Relaxed point defects in Ga4GeSb2Se (I-4)

Each is one defect in a periodic cell, named by the atoms that it adds and removes. Nearby atoms may have rearranged, and its site needn't be the most stable one. Unless it was free, the lattice is the bulk crystal's, which may come from another functional.

One interstitial Ge atom (Ga24Ge7Sb12Se6, charge -1, atomic moments summing to 0.6 μB), loosely relaxed in r2SCAN+rVV10:
49
Lattice="2.9696 -8.9087 -5.8707 2.9696 8.9087 -5.8707 8.9087 -2.9696 5.8707" pbc="T T T"
Ge 5.468 2.364 -9.23
Sb 8.801 0.019 -8.853
Se 5.911 -2.992 -8.782
Ga 7.444 -1.604 -7.254
Ga 4.381 -4.34 -7.221
Ga 4.378 1.631 -7.218
Sb 11.726 -0.108 -6.078
Ge 8.861 -3.002 -5.872
Sb 5.875 -5.978 -5.807
Sb 5.881 -0.047 -5.843
Ge 2.939 2.936 -5.803
Ge 8.971 2.939 -5.791
Sb 5.937 5.984 -5.711
Ga 4.196 -7.679 -4.669
Ga 13.474 -4.412 -4.481
Ga 10.241 -1.562 -4.486
Ga 7.515 1.51 -4.486
Ga 7.479 -4.389 -4.429
Ga 4.334 -1.64 -4.386
Ga 4.307 4.382 -4.422
Se 3.735 -4.529 -3.207
Sb 11.943 2.835 -2.999
Se 8.883 5.864 -2.968
Se 8.865 -5.924 -2.933
Sb 11.86 -2.963 -2.937
Se 3.006 -0.021 -2.884
Se 8.993 0.065 -2.929
Sb 5.936 2.939 -2.917
Sb 6.169 -2.772 -2.782
Ga 7.264 -7.268 -1.5
Ga 1.513 -1.542 -1.514
Ga 10.413 -10.641 -1.437
Ga 10.433 -4.554 -1.444
Ga 7.355 4.555 -1.378
Ga 7.563 -1.19 -1.292
Ga 4.506 1.388 -1.326
Ga 10.488 1.384 -1.345
Ga 4.77 -4.294 -1.071
Ge 11.875 5.701 -0.212
Ge 11.802 -5.937 -0.028
Sb 8.948 -2.971 0.05
Ge 5.949 0.017 0.048
Sb 8.889 2.951 0.026
Ga 10.373 -7.516 1.188
Ga 7.38 -4.563 1.449
Ga 4.579 -1.381 1.481
Ga 10.512 -1.448 1.493
Ga 7.287 1.44 1.454
Sb 8.874 -0.024 2.989

One interstitial Ge atom (Ga24Ge7Sb12Se6, charge -3, atomic moments summing to 0.5 μB), loosely relaxed in r2SCAN+rVV10:
49
Lattice="2.9696 -8.9087 -5.8707 2.9696 8.9087 -5.8707 8.9087 -2.9696 5.8707" pbc="T T T"
Se 6.284 -2.769 -8.912
Ga 4.607 -4.261 -7.659
Ga 7.683 -1.462 -7.325
Ga 4.509 1.781 -7.318
Sb 5.97 -5.925 -6.081
Ge 3.089 -3.032 -6.072
Sb 5.999 0.025 -5.983
Ge 8.957 -2.958 -5.918
Sb 11.75 -0.044 -5.786
Ga 4.379 -7.42 -4.66
Ga 7.479 -4.356 -4.597
Ga 4.377 -1.55 -4.589
Ga 4.35 4.335 -4.641
Ga 7.552 1.537 -4.51
Ga 13.562 -4.362 -4.422
Ga 10.201 -1.571 -4.357
Sb 6.046 -8.801 -3.075
Se 3.107 -5.898 -3.106
Se 8.814 5.783 -3.058
Se 8.82 -5.759 -3.021
Sb 5.988 -2.921 -3.033
Se 3.104 -0.113 -2.997
Sb 5.936 2.951 -2.985
Sb 11.936 -2.931 -2.884
Se 8.896 0.03 -2.914
Sb 10.886 -8.35 -2.171
Ga 7.426 -7.241 -1.461
Ga 4.581 -4.545 -1.504
Ga 1.467 -1.349 -1.5
Ga 4.544 1.273 -1.481
Ga 10.236 -10.742 -1.447
Ga 10.448 -4.524 -1.372
Ga 7.437 -1.405 -1.399
Ga 10.624 1.329 -1.385
Ga 7.396 4.494 -1.383
Ge 5.936 -5.948 -0.078
Sb 3.002 -2.992 -0.107
Ge 5.997 -0.028 -0.053
Sb 9.03 2.932 0.025
Sb 9.065 -2.814 0.095
Ge 11.769 -0.252 0.09
Ga 7.378 -4.496 1.198
Ga 10.565 -7.341 1.264
Ga 4.605 -1.456 1.311
Ga 7.308 1.436 1.361
Ge 10.045 0.488 1.95
Ga 9.518 -1.85 2.703
Sb 8.932 -5.922 2.835
Ge 8.91 -2.992 5.795

One interstitial Ga atom (Ga25Ge6Sb12Se6, charge +3), relaxed in r2SCAN+rVV10:
49
Lattice="2.9696 -8.9087 -5.8707 2.9696 8.9087 -5.8707 8.9087 -2.9696 5.8707" pbc="T T T"
Se 5.989 -2.952 -8.807
Ga 4.428 1.597 -7.402
Ga 4.474 -4.318 -7.192
Ga 7.456 -1.464 -7.223
Sb 5.977 -5.966 -5.852
Ge 8.803 -2.926 -5.857
Sb 11.812 0.027 -5.857
Sb 5.865 0.069 -5.838
Ga 13.47 -4.33 -4.555
Ga 4.341 -7.48 -4.485
Ga 7.577 -4.461 -4.453
Ga 4.359 -1.589 -4.474
Ga 10.221 -1.534 -4.488
Ga 7.589 1.52 -4.494
Ga 4.46 4.357 -4.483
Sb 5.947 -8.897 -2.956
Se 2.977 -5.941 -2.962
Sb 11.82 -2.983 -2.975
Se 8.962 -5.955 -2.925
Sb 5.973 -3.016 -2.948
Se 3.036 -0.086 -2.912
Se 8.876 -0.064 -2.939
Sb 5.967 2.89 -2.923
Ga 10.382 1.364 -1.517
Ga 7.2 4.747 -1.529
Ga 7.361 -7.274 -1.442
Ga 4.502 -4.58 -1.419
Ga 10.447 -4.584 -1.386
Ga 1.434 -1.378 -1.444
Ga 7.363 -1.422 -1.385
Ga 4.518 1.316 -1.361
Ga 10.27 -10.578 -1.308
Sb 8.777 3.038 -0.155
Ge 0.048 0.028 -0.072
Ge 5.926 -5.94 -0.03
Ge 11.879 -5.94 -0.013
Sb 2.969 -2.965 -0.047
Sb 8.902 -3.013 0.014
Ge 5.944 -0.064 0.007
Ge 11.854 -0.066 0.034
Ga 10.529 -7.397 1.364
Ga 7.297 -4.56 1.382
Ga 4.56 -1.469 1.405
Ga 7.273 1.414 1.382
Ga 10.387 1.482 1.358
Ga 10.537 -1.593 1.464
Sb 8.939 -5.967 2.901
Se 5.932 -2.991 2.903
Sb 8.948 -0.084 3.02

One interstitial Ga atom (Ga25Ge6Sb12Se6, charge +1), relaxed in r2SCAN+rVV10:
49
Lattice="2.9696 -8.9087 -5.8707 2.9696 8.9087 -5.8707 8.9087 -2.9696 5.8707" pbc="T T T"
Se 5.97 -2.953 -8.818
Se 5.922 2.954 -8.803
Ga 4.469 -4.302 -7.284
Ga 7.486 -1.591 -7.268
Ga 4.385 1.59 -7.263
Sb 5.934 -5.971 -5.892
Ge 8.903 -2.96 -5.877
Sb 5.939 -0.003 -5.873
Sb 11.868 0.006 -5.869
Ge 2.962 2.963 -5.853
Ge 8.886 2.957 -5.862
Sb 5.944 5.922 -5.856
Ga 4.328 -7.481 -4.466
Ga 7.52 -4.405 -4.524
Ga 13.509 -4.39 -4.457
Ga 4.313 -1.55 -4.522
Ga 10.265 -1.534 -4.478
Ga 7.536 1.527 -4.461
Ga 4.331 4.4 -4.448
Sb 5.842 -3.062 -3.03
Sb 5.952 -8.9 -2.941
Se 8.821 -5.863 -2.89
Sb 11.875 -2.968 -2.949
Se 3.069 -0.068 -2.871
Se 8.933 0.009 -2.941
Sb 5.943 2.959 -2.927
Se 8.912 5.926 -2.921
Ga 7.233 -1.482 -1.502
Ga 10.621 1.519 -1.48
Ga 10.416 -10.54 -1.355
Ga 7.349 -7.299 -1.372
Ga 4.471 -4.613 -1.385
Ga 10.444 -4.569 -1.413
Ga 1.465 -1.359 -1.371
Ga 4.553 1.361 -1.364
Ga 7.352 4.584 -1.398
Ge 11.891 -5.947 -0.071
Sb 8.891 -2.979 -0.012
Ge 0.013 -0.005 -0.004
Ge 5.967 -0.012 0.031
Ga 8.919 0.012 0.034
Sb 8.924 2.999 0.005
Ga 10.577 -7.403 1.339
Ga 7.265 -4.493 1.386
Ga 4.585 -1.451 1.42
Ga 10.587 -1.531 1.523
Ga 7.225 1.531 1.523
Sb 9.03 -5.848 2.813
Sb 8.903 0.004 3.01

One interstitial Ga atom (Ga25Ge6Sb12Se6, charge +2, atomic moments summing to 0.6 μB), loosely relaxed in r2SCAN+rVV10:
49
Lattice="2.9696 -8.9087 -5.8707 2.9696 8.9087 -5.8707 8.9087 -2.9696 5.8707" pbc="T T T"
Se 6.005 -2.943 -8.775
Ga 4.456 1.58 -7.362
Ga 4.448 -4.335 -7.192
Ga 7.498 -1.508 -7.212
Sb 5.965 -5.972 -5.854
Sb 5.902 0.025 -5.851
Sb 11.826 0.018 -5.873
Ge 8.86 -2.947 -5.849
Ga 4.331 -7.488 -4.482
Ga 7.556 -4.437 -4.462
Ga 13.467 -4.353 -4.515
Ga 4.345 -1.576 -4.471
Ga 10.25 -1.532 -4.473
Ga 7.567 1.528 -4.496
Ga 4.436 4.369 -4.503
Sb 5.947 -8.902 -2.953
Se 2.98 -5.941 -2.962
Sb 11.844 -2.977 -2.95
Se 8.875 -0.043 -2.957
Se 8.938 -5.941 -2.937
Sb 5.961 -2.997 -2.945
Se 3.009 -0.056 -2.924
Sb 5.947 2.912 -2.94
Ga 10.405 1.352 -1.511
Ga 7.234 4.712 -1.52
Ga 7.363 -7.278 -1.434
Ga 4.504 -4.58 -1.414
Ga 10.447 -4.591 -1.386
Ga 1.421 -1.379 -1.438
Ga 7.369 -1.393 -1.392
Ga 4.506 1.334 -1.377
Ga 10.29 -10.609 -1.309
Sb 2.972 -2.961 -0.052
Sb 8.8 3.03 -0.128
Ge 5.927 -5.946 -0.034
Ge 11.875 -5.947 -0.004
Sb 8.898 -3.001 -0.009
Ge 11.866 -0.068 -0.025
Ge 0.025 -0.004 -0.043
Ge 5.941 -0.038 -0.012
Ga 10.525 -7.406 1.368
Ga 7.294 -4.544 1.368
Ga 10.517 -1.555 1.441
Ga 4.561 -1.446 1.389
Ga 7.266 1.419 1.395
Ga 10.408 1.463 1.39
Sb 8.927 -5.958 2.886
Se 5.923 -2.991 2.891
Sb 8.88 -0.083 3.024

Se in place of one Ge atom (Ga24Ge5Sb12Se7, charge +1, atomic moments summing to 0.6 μB), relaxed in r2SCAN+rVV10:
48
Lattice="2.9696 -8.9087 -5.8707 2.9696 8.9087 -5.8707 8.9087 -2.9696 5.8707" pbc="T T T"
Se 5.975 -2.948 -8.798
Se 5.932 2.967 -8.807
Sb 8.992 -0.069 -8.741
Ga 4.405 -4.307 -7.27
Ga 7.475 -1.614 -7.214
Ga 4.428 1.624 -7.243
Sb 5.921 -5.943 -5.894
Ge 8.897 -3.001 -5.851
Sb 5.935 0.005 -5.852
Sb 11.915 -0.028 -5.853
Sb 5.916 5.946 -5.854
Se 3.001 -8.909 -5.844
Ga 7.528 -4.423 -4.453
Ga 4.319 -1.542 -4.478
Ga 10.251 -1.537 -4.482
Ga 7.548 1.547 -4.471
Ga 4.317 4.402 -4.466
Ga 13.42 -4.454 -4.369
Ga 4.461 -7.452 -4.332
Se 8.907 0.006 -2.95
Sb 11.809 2.976 -2.99
Se 8.853 5.911 -2.993
Se 8.919 -5.943 -2.935
Sb 5.926 -2.965 -2.942
Sb 11.869 -2.919 -2.91
Se 2.941 0.007 -2.936
Sb 5.921 2.962 -2.945
Ga 10.404 -10.482 -1.543
Ga 1.468 -1.459 -1.504
Ga 7.42 -7.307 -1.378
Ga 4.502 -4.566 -1.394
Ga 10.439 -4.58 -1.396
Ga 7.372 -1.353 -1.416
Ga 10.442 1.349 -1.407
Ga 4.499 1.361 -1.396
Ga 7.344 4.584 -1.415
Ge 5.934 -5.955 -0.026
Ge 11.873 -5.936 -0.012
Sb 8.906 -2.959 -0.022
Ge 5.957 0.018 -0.025
Ge 11.885 0.01 -0.016
Sb 8.918 2.991 -0.046
Ga 7.272 -4.48 1.339
Ga 10.533 -7.368 1.395
Ga 4.589 -1.415 1.354
Ga 10.515 -1.427 1.365
Ga 7.308 1.462 1.385
Sb 8.951 0.045 2.899

Se in place of one Ga atom (Ga23Ge6Sb12Se7, charge +1), relaxed in r2SCAN+rVV10:
48
Lattice="2.9696 -8.9087 -5.8707 2.9696 8.9087 -5.8707 8.9087 -2.9696 5.8707" pbc="T T T"
Se 5.915 -3.012 -8.756
Se 5.638 3.193 -8.671
Ga 7.399 -1.589 -7.273
Ga 4.341 -4.404 -7.215
Ga 4.312 1.711 -7.224
Sb 6.115 -6.009 -6.012
Ge 8.857 -2.958 -5.895
Sb 11.812 0.007 -5.861
Sb 5.894 0.052 -5.92
Sb 5.939 5.953 -5.816
Se 4.554 -7.58 -4.507
Ga 4.355 -1.561 -4.521
Ga 10.228 -1.552 -4.462
Ga 7.573 1.51 -4.523
Ga 4.307 4.405 -4.452
Ga 7.515 -4.397 -4.433
Ga 13.532 -4.371 -4.399
Se 8.928 -5.919 -2.952
Se 3.002 -0.023 -2.984
Sb 5.985 2.973 -2.985
Sb 6.111 -9.051 -2.931
Sb 5.894 -2.987 -2.915
Sb 11.888 -2.927 -2.926
Se 8.917 0.01 -2.941
Sb 11.774 3.037 -2.942
Se 8.943 5.949 -2.885
Ga 1.522 -1.423 -1.484
Ga 4.635 1.243 -1.512
Ga 7.37 -7.236 -1.42
Ga 4.369 -4.584 -1.408
Ga 10.5 -4.592 -1.409
Ga 7.439 -1.406 -1.432
Ga 10.42 1.396 -1.367
Ga 7.348 4.591 -1.391
Ga 10.466 -10.46 -1.319
Ge 5.887 -5.907 -0.06
Ge 0.094 -0.101 -0.073
Ge 11.849 -5.983 0.032
Sb 8.934 -3.01 -0.014
Ge 6.046 -0.029 -0.034
Sb 8.924 3.044 0.021
Ge 11.796 0.026 0.066
Ga 4.711 -1.497 1.339
Ga 10.384 -7.299 1.442
Ga 7.242 -4.473 1.366
Ga 10.466 -1.446 1.418
Ga 7.318 1.476 1.388
Sb 8.871 -0.011 2.935

Se in place of one Sb atom (Ga64Ge16Sb31Se17, charge +1), relaxed in r2SCAN+rVV10:
128
Lattice="0 -11.8783 -11.7413 -11.8783 0 -11.7413 11.8783 0 -11.7413" pbc="T T T"
Se -0.01 -8.938 -32.269
Ga -1.562 -10.297 -30.729
Se 0.002 -11.876 -29.371
Ge -2.964 -8.918 -29.301
Ga 1.577 -10.335 -27.977
Ga -4.347 -10.363 -27.945
Ga -1.606 -7.451 -27.949
Se 2.946 -11.873 -26.439
Sb -5.944 -8.91 -26.409
Sb -0.027 -8.924 -26.414
Ga -7.377 -10.522 -24.877
Ga -1.437 -10.526 -24.856
Ga 4.513 -10.508 -24.876
Ga -4.512 -7.299 -24.875
Ga 1.441 -7.304 -24.884
Ga -1.425 -4.576 -24.884
Ge -5.945 -11.874 -23.47
Ge 0.001 -11.877 -23.459
Sb -2.974 -8.906 -23.483
Sb 2.97 -8.909 -23.485
Ge -5.94 -5.938 -23.47
Ge -0.004 -5.943 -23.48
Ge 5.938 -5.939 -23.475
Ga -10.529 -10.429 -22.107
Ga -4.578 -10.439 -22.086
Ga 1.361 -10.432 -22.082
Ga 7.306 -10.426 -22.089
Ga -7.301 -7.38 -22.088
Ga -1.357 -7.384 -22.088
Ga 4.583 -7.38 -22.09
Ga -4.577 -4.497 -22.088
Ga 1.369 -4.497 -22.095
Ga -1.347 -1.449 -22.106
Sb -8.922 -11.853 -20.555
Sb -2.965 -5.937 -20.552
Sb 2.967 -5.94 -20.553
Sb -2.957 -0.025 -20.554
Sb -2.968 -11.876 -20.548
Se -5.934 -8.904 -20.546
Se 0.002 -8.907 -20.544
Se 5.944 -8.912 -20.545
Se -5.941 -2.976 -20.546
Se 5.938 -2.968 -20.545
Se 0.012 -2.943 -20.528
Ga -7.46 -10.273 -19.021
Ga -1.539 -10.267 -19.006
Ga 4.393 -10.266 -19.012
Ga 1.546 -7.55 -19.009
Ga 7.499 -7.559 -19.02
Ga -10.355 -7.538 -19.021
Ga -4.394 -7.542 -19.004
Ga -7.484 -4.334 -19.005
Ga -1.525 -4.337 -19.019
Ga 4.38 -4.318 -19.02
Ga -4.42 -1.601 -19.019
Ga 1.56 -1.579 -18.987
Sb -5.932 -11.876 -17.622
Sb 0.001 -11.876 -17.619
Sb 5.931 -11.877 -17.619
Ge -8.924 -8.923 -17.648
Ge -2.968 -8.906 -17.604
Ge 2.971 -8.908 -17.601
Sb -5.94 -5.938 -17.612
Sb 0.004 -5.94 -17.619
Sb 5.939 -5.938 -17.623
Ge -8.911 -2.97 -17.605
Ge -2.956 -2.952 -17.647
Ge 2.963 -2.957 -17.562
Ge 8.906 -2.968 -17.6
Ga 1.61 -10.35 -16.221
Ga -4.328 -10.345 -16.219
Ga -7.563 -7.488 -16.216
Ga -1.61 -7.466 -16.22
Ga 4.334 -7.469 -16.219
Ga -10.269 -4.412 -16.221
Ga -4.314 -4.389 -16.217
Ga 1.605 -4.424 -16.208
Ga 7.545 -4.409 -16.22
Ga -7.552 -1.533 -16.218
Ga -1.579 -1.54 -16.235
Ga 4.347 -1.514 -16.206
Sb -5.941 -8.908 -14.681
Sb -0.001 -8.908 -14.683
Se -8.91 -5.944 -14.682
Se -2.966 -5.934 -14.683
Se 2.975 -5.94 -14.676
Se 8.906 -5.938 -14.675
Sb -5.938 -2.969 -14.681
Sb 0.026 -2.952 -14.672
Sb 5.943 -2.968 -14.67
Se -2.942 -0.005 -14.695
Ga -1.431 -10.517 -13.146
Ga -4.516 -7.292 -13.145
Ga 1.426 -7.3 -13.144
Ga -7.364 -4.583 -13.143
Ga -1.441 -4.571 -13.14
Ga 4.512 -4.577 -13.133
Ga -10.448 -1.359 -13.148
Ga -4.514 -1.371 -13.134
Ga 7.376 -1.355 -13.138
Ga 1.439 -1.347 -13.118
Sb -2.971 -8.904 -11.758
Sb -8.908 -2.969 -11.757
Sb 2.967 -8.902 -11.75
Ge 0.003 -5.936 -11.738
Sb -2.971 -2.967 -11.741
Sb 2.975 -2.968 -11.744
Sb 8.91 -2.972 -11.749
Ge 5.944 -0.004 -11.729
Ga -1.369 -7.38 -10.353
Ga -4.584 -4.499 -10.349
Ga 1.358 -4.493 -10.349
Ga -7.305 -1.451 -10.347
Ga -1.36 -1.444 -10.34
Ga 4.579 -1.439 -10.343
Sb -2.969 -5.937 -8.811
Sb 2.965 -5.938 -8.812
Se 0.001 -2.972 -8.804
Sb 2.968 -0.001 -8.807
Ga -1.547 -4.323 -7.27
Ga -4.393 -1.61 -7.27
Ga 1.539 -1.609 -7.265
Sb -0.006 -5.933 -5.88
Ga -1.608 -1.526 -4.48
Sb 0 -2.97 -2.943
Se -2.968 0 -2.94
Se 2.971 -0.002 -2.94
Ge 0 0.001 -0.004

Sb in place of one Ge atom (Ga64Ge15Sb33Se16, charge +1), relaxed in r2SCAN+rVV10:
128
Lattice="0 -11.8783 -11.7413 -11.8783 0 -11.7413 11.8783 0 -11.7413" pbc="T T T"
Se -0.005 -8.894 -32.265
Ga -1.539 -10.268 -30.718
Sb -0.002 -11.877 -29.339
Ge -2.978 -8.901 -29.334
Ge 2.969 -8.905 -29.335
Ga -4.331 -10.354 -27.954
Ga -1.609 -7.466 -27.954
Ga 1.613 -10.346 -27.95
Sb -0.003 -8.908 -26.417
Ga -7.351 -10.522 -24.875
Ga -1.43 -10.519 -24.876
Ga 4.504 -10.513 -24.879
Ga -4.51 -7.298 -24.875
Ga 1.43 -7.302 -24.881
Ga -1.42 -4.593 -24.881
Ge 5.925 -11.876 -23.471
Sb 11.875 -11.877 -23.481
Sb -2.97 -8.907 -23.49
Sb 2.967 -8.906 -23.487
Sb 8.877 -8.881 -23.463
Ge -5.941 -5.938 -23.476
Ge 0 -5.948 -23.473
Ge 5.937 -5.937 -23.469
Sb 2.996 -2.994 -23.464
Ga -4.577 -10.43 -22.088
Ga 1.357 -10.436 -22.091
Ga 7.282 -10.445 -22.083
Ga -7.289 -7.369 -22.08
Ga -1.365 -7.382 -22.089
Ga 4.577 -7.382 -22.091
Ga -4.589 -4.505 -22.084
Ga 1.352 -4.512 -22.086
Ga -10.41 -10.332 -21.975
Ga -1.472 -1.544 -21.974
Se -0.002 -8.908 -20.552
Sb -2.975 -5.94 -20.552
Sb 8.883 -11.862 -20.507
Se -5.941 -8.909 -20.547
Se 5.938 -8.911 -20.545
Sb 2.969 -5.942 -20.546
Sb 8.904 -5.937 -20.546
Se 0.002 -2.986 -20.525
Se 5.938 -2.969 -20.545
Sb 2.992 -0.014 -20.509
Ga -7.466 -10.256 -18.987
Ga -1.549 -10.262 -19.021
Ga 4.391 -10.271 -19.014
Ga 1.535 -7.552 -19.011
Ga -10.323 -7.531 -18.993
Ga -4.403 -7.544 -19.011
Ga 7.477 -7.547 -19.007
Ga -7.477 -4.33 -19.011
Ga -1.559 -4.344 -18.994
Ga 4.396 -4.33 -19.008
Ga -4.417 -1.618 -18.989
Ga 1.534 -1.606 -18.979
Sb -0.002 -11.876 -17.641
Sb 5.933 -11.871 -17.617
Ge -2.973 -8.904 -17.611
Ge 2.969 -8.908 -17.606
Sb -5.94 -5.936 -17.619
Sb 0.004 -5.934 -17.623
Sb 5.936 -5.938 -17.617
Ge -8.909 -2.971 -17.61
Ge -2.974 -2.969 -17.596
Ge 2.972 -2.973 -17.596
Ge 8.905 -2.97 -17.607
Ga 1.604 -10.36 -16.241
Ga -4.348 -10.332 -16.235
Ga -7.547 -7.46 -16.217
Ga 4.327 -7.468 -16.219
Ga -1.621 -7.449 -16.24
Ga -10.258 -4.429 -16.239
Ga -4.332 -4.415 -16.216
Ga 1.607 -4.41 -16.214
Ga 7.547 -4.411 -16.22
Ga -7.535 -1.541 -16.234
Ga -1.617 -1.532 -16.208
Ga 4.327 -1.523 -16.215
Sb -5.946 -8.906 -14.678
Sb 0.01 -8.882 -14.716
Sb 5.938 -8.904 -14.679
Se -8.909 -5.939 -14.676
Se -2.969 -5.941 -14.676
Se 2.967 -5.943 -14.675
Se 8.908 -5.937 -14.675
Sb -5.937 -2.97 -14.68
Sb -0.002 -2.97 -14.675
Sb 5.933 -2.975 -14.681
Se -2.971 -0.002 -14.672
Se 2.97 0 -14.673
Se 8.887 -0.001 -14.696
Ga -1.545 -10.402 -13.251
Ga -10.34 -1.473 -13.251
Ga -4.527 -7.286 -13.149
Ga 1.414 -7.281 -13.137
Ga -7.356 -4.589 -13.149
Ga -1.435 -4.574 -13.139
Ga 4.505 -4.579 -13.134
Ga -4.509 -1.363 -13.138
Ga 1.426 -1.357 -13.136
Ga 7.344 -1.352 -13.139
Sb 2.99 -8.881 -11.77
Sb 8.885 -2.989 -11.772
Ge -0.006 -5.925 -11.729
Sb -2.971 -2.968 -11.746
Sb 2.967 -2.967 -11.749
Ge -5.928 0.001 -11.729
Ge -0.002 0.001 -11.731
Ga -1.357 -7.366 -10.345
Ga -4.58 -4.494 -10.349
Ga 1.364 -4.493 -10.347
Ga -7.285 -1.431 -10.343
Ga -1.36 -1.441 -10.349
Ga 4.575 -1.447 -10.347
Sb 2.971 -5.935 -8.81
Se 0.001 -2.972 -8.81
Se 5.941 -2.97 -8.807
Sb -2.973 0 -8.813
Sb 2.967 -0.001 -8.814
Ga -1.539 -4.325 -7.272
Ga -4.396 -1.606 -7.272
Ga 1.544 -1.614 -7.278
Sb -0.007 -5.94 -5.881
Sb -5.937 -0.003 -5.876
Ga -1.609 -1.518 -4.501
Sb -0.015 -2.994 -2.977
Se 2.989 0.001 -2.953

Sb in place of one Se atom (Ga64Ge16Sb33Se15, charge -1), relaxed in r2SCAN+rVV10:
128
Lattice="0 -11.8783 -11.7413 -11.8783 0 -11.7413 11.8783 0 -11.7413" pbc="T T T"
Sb -0.002 -8.911 -32.276
Ga -1.575 -10.294 -30.741
Ge -2.982 -8.948 -29.318
Ga 1.608 -10.345 -27.975
Ga -1.607 -7.477 -27.977
Ga -4.353 -10.342 -27.932
Sb -0.001 -8.911 -26.421
Sb 5.949 -8.914 -26.41
Se -2.969 -5.948 -26.421
Ga -7.366 -10.514 -24.879
Ga -1.428 -10.517 -24.878
Ga 4.51 -10.522 -24.882
Ga -4.514 -7.297 -24.879
Ga 1.427 -7.301 -24.881
Ga -1.435 -4.583 -24.882
Ge 5.938 -11.876 -23.473
Sb -8.902 -8.927 -23.5
Sb -2.971 -8.909 -23.488
Sb 2.97 -8.909 -23.49
Ge -5.943 -5.941 -23.472
Ge -0.001 -5.94 -23.474
Ga -10.502 -10.463 -22.104
Ga -4.581 -10.44 -22.086
Ga 1.363 -10.439 -22.089
Ga 7.307 -10.433 -22.096
Ga -7.31 -7.386 -22.094
Ga -1.363 -7.379 -22.088
Ga 4.58 -7.379 -22.09
Ga -4.577 -4.499 -22.095
Ga 1.362 -4.497 -22.09
Ga -1.354 -1.428 -22.101
Se -5.941 -8.913 -20.544
Se 0.001 -8.911 -20.546
Se 5.942 -8.907 -20.547
Sb -8.888 -5.922 -20.54
Sb -2.972 -5.938 -20.546
Sb 2.97 -5.938 -20.548
Se 0.003 -2.968 -20.548
Se 5.94 -2.973 -20.544
Sb -2.99 -0.023 -20.547
Ga -7.505 -10.259 -18.999
Ga -1.542 -10.271 -19.004
Ga 4.404 -10.268 -19.009
Ga 7.504 -7.562 -18.996
Ga -10.306 -7.529 -18.997
Ga -4.406 -7.548 -19.007
Ga 1.54 -7.546 -19.004
Ga -7.475 -4.319 -19.021
Ga -1.544 -4.32 -19.009
Ga 4.401 -4.331 -19
Ga -4.402 -1.618 -19.021
Ga 1.536 -1.593 -18.998
Sb -5.945 -11.872 -17.621
Ge -8.897 -8.875 -17.576
Ge -2.972 -8.907 -17.602
Ge 2.971 -8.909 -17.603
Sb -11.854 -5.938 -17.602
Sb -5.946 -5.936 -17.617
Sb -0.003 -5.934 -17.621
Sb 5.944 -5.946 -17.62
Ge -8.905 -2.975 -17.598
Ge -2.977 -2.966 -17.598
Ge 2.966 -2.968 -17.604
Ge 8.91 -2.974 -17.604
Sb -0.024 -0.002 -17.602
Ga -4.33 -10.354 -16.218
Ga 1.604 -10.345 -16.216
Ga -7.527 -7.477 -16.191
Ga -1.604 -7.471 -16.218
Ga 4.329 -7.464 -16.215
Ga -10.274 -4.409 -16.211
Ga -4.334 -4.412 -16.219
Ga 1.61 -4.41 -16.216
Ga 7.547 -4.413 -16.218
Ga -7.546 -1.527 -16.221
Ga -1.605 -1.533 -16.212
Ga 4.331 -1.529 -16.219
Sb -0.002 -8.908 -14.668
Sb 5.927 -8.906 -14.666
Se -8.904 -5.938 -14.671
Se -2.967 -5.937 -14.679
Se 2.966 -5.942 -14.672
Sb -5.94 -2.968 -14.672
Sb 0.005 -2.956 -14.686
Sb 5.937 -2.972 -14.679
Sb 11.871 -2.984 -14.686
Se -2.973 -0.004 -14.67
Se 2.97 -0.001 -14.679
Ga -1.415 -4.556 -13.161
Ga -10.463 -1.38 -13.165
Ga -1.425 -10.52 -13.116
Ga -4.513 -7.303 -13.143
Ga 1.419 -7.297 -13.112
Ga -7.373 -4.576 -13.126
Ga 4.507 -4.578 -13.136
Ga -4.505 -1.362 -13.124
Ga 1.432 -1.361 -13.136
Ga 7.365 -1.36 -13.14
Sb -2.98 -8.892 -11.761
Sb 8.909 -2.968 -11.752
Ge -11.847 -0.018 -11.753
Ge -5.935 -5.936 -11.733
Ge -0.035 -5.92 -11.747
Sb -8.912 -2.959 -11.746
Sb -2.969 -2.979 -11.742
Sb 2.962 -2.975 -11.742
Ge -5.944 -0.003 -11.729
Ge -0.001 -0.002 -11.73
Ga -1.379 -7.36 -10.363
Ga 4.575 -1.442 -10.353
Ga -4.585 -4.499 -10.33
Ga 1.35 -4.518 -10.344
Ga -7.294 -1.444 -10.33
Ga -1.361 -1.446 -10.344
Sb -2.984 -5.931 -8.815
Se -0.003 -2.975 -8.798
Se 5.942 -2.97 -8.814
Sb -8.897 -0.013 -8.816
Sb -2.971 -0.003 -8.804
Sb 2.969 -0.002 -8.804
Ga -1.539 -4.351 -7.255
Ga -4.403 -1.61 -7.259
Ga 1.543 -1.616 -7.264
Sb 0.002 -0.002 -5.876
Sb 5.944 -0.002 -5.877
Ga -1.612 -1.531 -4.477
Se -2.966 -0.002 -2.934
Se 2.971 -0.003 -2.938
